Relaxed structures: Fm-3m SrO(100) on R-3m CsICl2(12-32)

11 cells of SrO(100) on 2 of CsICl2(12-32), with [013] along [2-201]; the film is strained by +1.7% and −4.2% in the plane and +0.9% along its normal. The learned potential PET-MAD placed the film on the substrate, for up to three pairs of terminations. DFT then relaxed up to 6 Å on each side of the interface, with the rest of the substrate held and the rest of the film rigid, and the same atoms of each slab alone.

The interface (40 Cl, 20 Cs, 20 I, 77 O and 77 Sr atoms), relaxed in r2SCAN+rVV10:
234
Lattice="8.2779 0 0 3.3555 17.1558 0 0 0 50.4" pbc="T T F"
Cl 5.348 4.786 6.521
Cl 2.887 13.364 6.521
I 4.004 6.817 7.243
I 9.821 15.395 7.243
Cs 8.138 6.771 7.606
Cs 5.677 15.349 7.606
Cl 5.125 0.281 8.067
Cl 2.664 8.859 8.067
Cl 0.815 1.179 8.452
Cl 6.631 9.757 8.452
I 7.766 3.172 9.285
I 5.305 11.75 9.285
Cs 3.674 3.181 9.395
Cs 9.49 11.758 9.395
Cl 6.451 5.209 10.171
Cl 3.99 13.787 10.171
Cl 1.817 6.065 10.509
Cl 7.634 14.643 10.509
I 8.835 8.143 11.329
Cs 4.678 8.162 11.253
I 6.373 16.721 11.329
Cs 10.494 16.74 11.253
Cl 1.762 1.639 12.122
Cl 7.579 10.217 12.122
Cl 5.398 2.466 12.445
Cl 2.936 11.044 12.445
I 4.139 4.534 13.252
Cs 8.278 4.534 13.252
Cs 5.817 13.112 13.252
I 9.956 13.112 13.252
Cl 2.88 6.602 14.059
Cl 8.697 15.18 14.059
Cl 6.516 7.429 14.382
Cl 4.055 16.007 14.382
Cs 3.58 0.919 15.188
I 7.719 0.919 15.188
I 5.257 9.497 15.188
Cs 9.396 9.497 15.188
Cl 6.46 2.987 15.995
Cl 3.999 11.565 15.995
Cl 1.818 3.814 16.318
Cl 7.634 12.392 16.318
Cs 4.698 5.882 17.125
I 8.837 5.882 17.125
I 6.376 14.46 17.125
Cs 10.515 14.46 17.125
Cl 7.579 7.95 17.932
Cl 5.117 16.528 17.932
Cl 5.397 0.199 18.255
Cl 2.936 8.777 18.255
I 4.139 2.267 19.062
Cs 8.278 2.267 19.062
Cs 5.817 10.845 19.062
I 9.956 10.845 19.062
Cl 2.88 4.335 19.869
Cl 8.697 12.913 19.869
Cl 4.187 13.711 20.25
Cl 6.664 5.037 20.314
Cs 9.41 7.255 20.983
I 5.311 7.153 21.091
Cs 6.98 15.823 21.103
I 11.152 15.775 21.054
Cl 6.484 0.659 21.846
Cl 3.978 9.279 21.837
Cl 7.522 10.277 22.086
Cl 1.726 1.714 22.18
Cs 10.523 12.143 22.818
Cs 4.668 3.52 22.915
I 6.214 12.113 23.403
I 8.653 3.496 23.549
Cl 9.099 14.784 24.359
Cl 4.841 13.816 24.72
Cs 6.06 8.463 24.767
Cl 3.403 6.072 24.888
Cs 3.507 16.977 24.883
Cl 7.216 5.045 25.012
I 1.986 8.21 24.952
I 7.715 16.883 25.029
Cl 8.931 10.374 25.291
Cl 3.058 1.87 25.604
Sr 4.643 2.675 28.222
Sr 7.963 4.25 28.166
Sr 3.003 5.809 28.172
Sr 7.994 12.019 28.197
Sr 3.024 13.586 28.206
Sr 6.354 15.137 28.201
O 3.853 15.963 28.156
Sr 1.378 1.148 28.294
O 7.149 1.88 28.268
O 5.476 5.005 28.344
O 3.873 8.139 28.316
Sr 9.622 8.933 28.253
O 7.104 9.672 28.302
Sr 4.658 10.486 28.305
O 8.82 14.361 28.334
Sr 9.617 16.708 28.283
O 3.827 0.316 28.419
O 2.156 3.489 28.357
O 8.791 6.591 28.354
Sr 6.323 7.327 28.356
O 2.211 11.264 28.375
O 5.518 12.81 28.35
O 1.33 1.117 30.8
Sr 7.131 1.91 30.807
O 4.654 2.672 30.799
Sr 2.169 3.474 30.825
O 7.96 4.233 30.793
Sr 5.477 5.003 30.831
O 3.007 5.802 30.805
Sr 8.815 6.562 30.827
O 6.316 7.354 30.822
Sr 3.821 8.131 30.829
O 9.628 8.92 30.804
Sr 7.155 9.7 30.831
O 4.672 10.472 30.815
Sr 10.462 11.267 30.834
O 7.986 12.028 30.792
Sr 5.511 12.819 30.824
O 3.027 13.612 30.779
Sr 8.814 14.365 30.815
O 6.323 15.154 30.791
Sr 3.863 15.931 30.8
O 9.675 16.708 30.796
Sr 3.819 0.334 30.85
O 3.817 0.338 33.411
Sr 1.335 1.118 33.411
O 7.132 1.897 33.411
Sr 4.651 2.677 33.411
O 2.169 3.457 33.411
Sr 7.966 4.237 33.411
O 5.484 5.017 33.411
Sr 3.003 5.796 33.411
O 8.8 6.576 33.411
Sr 6.318 7.356 33.411
O 3.837 8.136 33.411
Sr 9.633 8.916 33.411
O 7.152 9.696 33.411
Sr 4.671 10.475 33.411
O 10.467 11.255 33.411
Sr 7.986 12.035 33.411
O 5.505 12.815 33.411
Sr 3.023 13.595 33.411
O 8.82 14.374 33.411
Sr 6.338 15.154 33.411
O 3.857 15.934 33.411
Sr 9.653 16.714 33.411
Sr 3.817 0.338 36.008
O 1.335 1.118 36.008
Sr 7.132 1.897 36.008
O 4.651 2.677 36.008
Sr 2.169 3.457 36.008
O 7.966 4.237 36.008
Sr 5.484 5.017 36.008
O 3.003 5.796 36.008
Sr 8.8 6.576 36.008
O 6.318 7.356 36.008
Sr 3.837 8.136 36.008
O 9.633 8.916 36.008
Sr 7.152 9.696 36.008
O 4.671 10.475 36.008
Sr 10.467 11.255 36.008
O 7.986 12.035 36.008
Sr 5.505 12.815 36.008
O 3.023 13.595 36.008
Sr 8.82 14.374 36.008
O 6.338 15.154 36.008
Sr 3.857 15.934 36.008
O 9.653 16.714 36.008
O 3.817 0.338 38.606
Sr 1.335 1.118 38.606
O 7.132 1.897 38.606
Sr 4.651 2.677 38.606
O 2.169 3.457 38.606
Sr 7.966 4.237 38.606
O 5.484 5.017 38.606
Sr 3.003 5.796 38.606
O 8.8 6.576 38.606
Sr 6.318 7.356 38.606
O 3.837 8.136 38.606
Sr 9.633 8.916 38.606
O 7.152 9.696 38.606
Sr 4.671 10.475 38.606
O 10.467 11.255 38.606
Sr 7.986 12.035 38.606
O 5.505 12.815 38.606
Sr 3.023 13.595 38.606
O 8.82 14.374 38.606
Sr 6.338 15.154 38.606
O 3.857 15.934 38.606
Sr 9.653 16.714 38.606
Sr 3.817 0.336 41.203
O 1.331 1.118 41.2
Sr 7.132 1.896 41.203
O 4.646 2.678 41.2
Sr 2.17 3.455 41.203
O 7.962 4.237 41.2
Sr 5.485 5.015 41.203
O 2.999 5.797 41.2
Sr 8.8 6.575 41.203
O 6.314 7.357 41.2
Sr 3.837 8.134 41.203
O 9.629 8.916 41.2
Sr 7.152 9.694 41.203
O 4.667 10.476 41.2
Sr 10.467 11.253 41.203
O 7.982 12.036 41.2
Sr 5.505 12.813 41.203
O 3.019 13.595 41.2
Sr 8.82 14.373 41.203
O 6.334 15.155 41.2
Sr 3.857 15.932 41.203
O 9.649 16.715 41.2
O 3.816 0.333 43.697
O 7.131 1.893 43.697
O 2.169 3.452 43.697
O 5.484 5.012 43.697
O 8.799 6.571 43.697
O 3.836 8.131 43.697
O 7.152 9.691 43.697
O 10.467 11.25 43.697
O 5.504 12.81 43.697
O 8.819 14.369 43.697
O 3.856 15.929 43.697
Sr 1.334 1.115 43.775
Sr 4.649 2.674 43.775
Sr 7.964 4.234 43.775
Sr 3.002 5.794 43.775
Sr 6.317 7.353 43.775
Sr 9.632 8.913 43.775
Sr 4.669 10.473 43.775
Sr 7.984 12.032 43.775
Sr 3.022 13.592 43.775
Sr 6.337 15.151 43.775
Sr 9.652 16.711 43.775

The strained slab of Fm-3m SrO(100) alone (77 O and 77 Sr atoms), relaxed in r2SCAN+rVV10:
154
Lattice="8.2779 0 0 3.3555 17.1558 0 0 0 28.8" pbc="T T F"
O 3.81 0.34 6.714
Sr 1.328 1.12 6.651
O 7.125 1.899 6.714
Sr 4.643 2.68 6.651
O 2.163 3.459 6.714
Sr 7.958 4.239 6.651
O 5.478 5.019 6.714
Sr 2.996 5.799 6.651
O 8.793 6.578 6.714
Sr 6.311 7.359 6.651
O 3.83 8.138 6.714
Sr 9.626 8.918 6.651
O 7.145 9.698 6.714
Sr 4.663 10.478 6.651
O 10.461 11.257 6.714
Sr 7.979 12.038 6.651
O 5.498 12.817 6.714
Sr 3.016 13.597 6.651
O 8.813 14.376 6.714
Sr 6.331 15.157 6.651
O 3.85 15.936 6.714
Sr 9.646 16.716 6.651
Sr 3.81 0.341 9.216
O 1.328 1.121 9.19
Sr 7.125 1.901 9.216
O 4.643 2.681 9.19
Sr 2.162 3.46 9.216
O 7.958 4.24 9.19
Sr 5.478 5.02 9.216
O 2.996 5.8 9.19
Sr 8.793 6.58 9.216
O 6.311 7.359 9.19
Sr 3.83 8.139 9.216
O 9.626 8.919 9.19
Sr 7.145 9.699 9.216
O 4.663 10.479 9.19
Sr 10.46 11.258 9.216
O 7.979 12.038 9.19
Sr 5.498 12.818 9.216
O 3.016 13.598 9.19
Sr 8.813 14.378 9.216
O 6.331 15.158 9.19
Sr 3.85 15.937 9.216
O 9.646 16.717 9.19
O 3.811 0.342 11.803
Sr 1.329 1.122 11.803
O 7.126 1.902 11.803
Sr 4.644 2.682 11.803
O 2.163 3.461 11.803
Sr 7.96 4.241 11.803
O 5.478 5.021 11.803
Sr 2.997 5.801 11.803
O 8.793 6.58 11.803
Sr 6.312 7.36 11.803
O 3.831 8.14 11.803
Sr 9.627 8.92 11.803
O 7.146 9.7 11.803
Sr 4.665 10.48 11.803
O 10.461 11.259 11.803
Sr 7.98 12.039 11.803
O 5.498 12.819 11.803
Sr 3.017 13.599 11.803
O 8.814 14.379 11.803
Sr 6.332 15.158 11.803
O 3.851 15.938 11.803
Sr 9.647 16.718 11.803
Sr 3.811 0.342 14.4
O 1.329 1.122 14.4
Sr 7.126 1.902 14.4
O 4.644 2.682 14.4
Sr 2.163 3.461 14.4
O 7.96 4.241 14.4
Sr 5.478 5.021 14.4
O 2.997 5.801 14.4
Sr 8.793 6.58 14.4
O 6.312 7.36 14.4
Sr 3.831 8.14 14.4
O 9.627 8.92 14.4
Sr 7.146 9.7 14.4
O 4.665 10.48 14.4
Sr 10.461 11.259 14.4
O 7.98 12.039 14.4
Sr 5.498 12.819 14.4
O 3.017 13.599 14.4
Sr 8.814 14.379 14.4
O 6.332 15.158 14.4
Sr 3.851 15.938 14.4
O 9.647 16.718 14.4
O 3.811 0.342 16.997
Sr 1.329 1.122 16.997
O 7.126 1.902 16.997
Sr 4.644 2.682 16.997
O 2.163 3.461 16.997
Sr 7.96 4.241 16.997
O 5.478 5.021 16.997
Sr 2.997 5.801 16.997
O 8.793 6.58 16.997
Sr 6.312 7.36 16.997
O 3.831 8.14 16.997
Sr 9.627 8.92 16.997
O 7.146 9.7 16.997
Sr 4.665 10.48 16.997
O 10.461 11.259 16.997
Sr 7.98 12.039 16.997
O 5.498 12.819 16.997
Sr 3.017 13.599 16.997
O 8.814 14.379 16.997
Sr 6.332 15.158 16.997
O 3.851 15.938 16.997
Sr 9.647 16.718 16.997
Sr 3.811 0.34 19.594
O 1.325 1.123 19.592
Sr 7.126 1.9 19.594
O 4.64 2.682 19.592
Sr 2.163 3.46 19.594
O 7.955 4.242 19.592
Sr 5.479 5.019 19.594
O 2.993 5.801 19.592
Sr 8.794 6.579 19.594
O 6.308 7.361 19.592
Sr 3.831 8.138 19.594
O 9.623 8.921 19.592
Sr 7.146 9.698 19.594
O 4.66 10.48 19.592
Sr 10.461 11.258 19.594
O 7.976 12.04 19.592
Sr 5.499 12.817 19.594
O 3.013 13.6 19.592
Sr 8.814 14.377 19.594
O 6.328 15.159 19.592
Sr 3.851 15.937 19.594
O 9.643 16.719 19.592
O 3.81 0.337 22.088
O 7.125 1.897 22.088
O 2.162 3.456 22.088
O 5.478 5.016 22.088
O 8.793 6.576 22.088
O 3.83 8.135 22.088
O 7.145 9.695 22.088
O 10.46 11.255 22.088
O 5.498 12.814 22.088
O 8.813 14.374 22.088
O 3.85 15.933 22.088
Sr 1.328 1.119 22.167
Sr 4.643 2.679 22.167
Sr 7.958 4.238 22.167
Sr 2.995 5.798 22.167
Sr 6.31 7.357 22.167
Sr 9.626 8.917 22.167
Sr 4.663 10.477 22.167
Sr 7.978 12.036 22.167
Sr 3.015 13.596 22.167
Sr 6.331 15.156 22.167
Sr 9.646 16.715 22.167
